Relaxed crystal structures

Zn3TeO6 (R3), relaxed in r2SCANh:
{"group": "R3", "cell": {"a": 5.174, "c": 13.762}, "sites": [["Te", "3a", 0, 0, 0.163], ["Zn", "3a", 0, 0, 0.3777], ["Zn", "3a", 0, 0, 0.6497], ["Zn", "3a", 0, 0, 0.8696], ["O", "9b", 0.2873, 0.9919, 0.2518], ["O", "9b", 0.3314, 0.2996, 0.0914]]}

Zn3MoO6 (R3), relaxed in r2SCAN:
{"group": "R3", "cell": {"a": 5.184, "c": 13.904}, "sites": [["Mo", "3a", 0, 0, 0.155], ["Zn", "3a", 0, 0, 0.3659], ["Zn", "3a", 0, 0, 0.6464], ["Zn", "3a", 0, 0, 0.9003], ["O", "9b", 0.2851, 0.99, 0.2583], ["O", "9b", 0.3209, 0.3009, 0.0957]]}

Zn3MoO6 (C2), relaxed in r2SCAN:
{"group": "C2", "cell": {"a": 5.32, "b": 8.935, "c": 5.445, "beta": 116.93}, "sites": [["Mo", "2a", 0, 0.185, 0], ["Zn", "2a", 0, 0.84, 0], ["Zn", "4c", 0.6608, 0.0069, 0.3599], ["O", "4c", 0.2457, 0.0061, 0.2495], ["O", "4c", 0.2565, 0.3208, 0.2265], ["O", "4c", 0.7882, 0.1588, 0.1933]]}

Zn3TeO6 (C2), relaxed in r2SCAN:
{"group": "C2", "cell": {"a": 5.346, "b": 9.007, "c": 5.338, "beta": 116.25}, "sites": [["Te", "2a", 0, 0.185, 0], ["Zn", "2a", 0, 0.8426, 0], ["Zn", "4c", 0.6586, 0.0147, 0.3444], ["O", "4c", 0.2413, 0.0243, 0.2453], ["O", "4c", 0.2591, 0.3326, 0.2236], ["O", "4c", 0.7893, 0.1816, 0.2103]]}

Zn3MoO6 (P31m), relaxed in r2SCAN:
{"group": "P31m", "cell": {"a": 5.763, "c": 5.147}, "sites": [["Zn", "3c", 0.3759, 0, 0], ["Mo", "1a", 0, 0, 0.5001], ["O", "1a", 0, 0, 0.139], ["O", "2b", "1/3", "2/3", 0.085], ["O", "3c", 0.2822, 0, 0.6246]]}

Zn3MoO6 (P31m), relaxed in r2SCAN:
{"group": "P31m", "cell": {"a": 5.452, "c": 4.913}, "sites": [["Mo", "1a", 0, 0, 0.558], ["Zn", "3c", 0.6276, 0, 0.0072], ["O", "3c", 0.2966, 0, 0.8767], ["O", "3c", 0.7115, 0, 0.3988]]}

Zn3PoO6 (R3), relaxed in r2SCAN:
{"group": "R3", "cell": {"a": 5.28, "c": 14.067}, "sites": [["Po", "3a", 0, 0, 0.162], ["Zn", "3a", 0, 0, 0.3754], ["Zn", "3a", 0, 0, 0.6521], ["Zn", "3a", 0, 0, 0.8727], ["O", "9b", 0.2988, 0.9975, 0.2579], ["O", "9b", 0.3548, 0.3216, 0.0921]]}

Zn2MoO5 (C2), relaxed in r2SCAN:
{"group": "C2", "cell": {"a": 10.358, "b": 3.847, "c": 8.196, "beta": 143.51}, "sites": [["Mo", "2a", 0, 0.05, 0], ["O", "2a", 0, 0.5047, 0], ["Zn", "4c", 0.4319, -0.0079, 0.2567], ["O", "4c", 0.0852, 0.9859, 0.8582], ["O", "4c", 0.2922, 0.9902, 0.3501]]}

Zn3TeO6 (C2/c), relaxed in r2SCAN:
{"group": "C2/c", "cell": {"a": 9.657, "b": 8.991, "c": 5.336, "beta": 97.38}, "sites": [["Zn", "4e", 0, 0.0864, 0.25], ["Zn", "8f", 0.185, 0.4028, 0.2982], ["Te", "4e", 0, 0.7377, 0.25], ["O", "8f", 0.1045, 0.2472, 0.0784], ["O", "8f", 0.1108, 0.0985, 0.6295], ["O", "8f", 0.1254, 0.4064, 0.6382]]}

Zn3TeO6 (C2/c), relaxed in r2SCAN:
{"group": "C2/c", "cell": {"a": 14.878, "b": 8.848, "c": 10.352, "beta": 93.03}, "sites": [["Zn", "4e", 0, 0.2006, 0.25], ["Zn", "8f", 0.0263, 0.3498, 0.5507], ["Zn", "8f", 0.1367, 0.1383, 0.7576], ["Zn", "8f", 0.1626, 0.2653, 0.0576], ["Zn", "8f", 0.2036, 0.1384, 0.4265], ["Te", "4a", 0, 0, 0], ["Te", "8f", 0.1641, 0.4978, 0.3039], ["O", "8f", 0.0729, 0.4978, 0.9277], ["O", "8f", 0.0715, 0.1603, 0.9288], ["O", "8f", 0.0708, 0.0215, 0.1583], ["O", "8f", 0.0733, 0.1639, 0.4396], ["O", "8f", 0.1004, 0.343, 0.2035], ["O", "8f", 0.1094, 0.3423, 0.7], ["O", "8f", 0.2249, 0.3456, 0.9031], ["O", "8f", 0.2421, 0.0194, 0.8202], ["O", "8f", 0.2368, 0.3493, 0.3985]]}
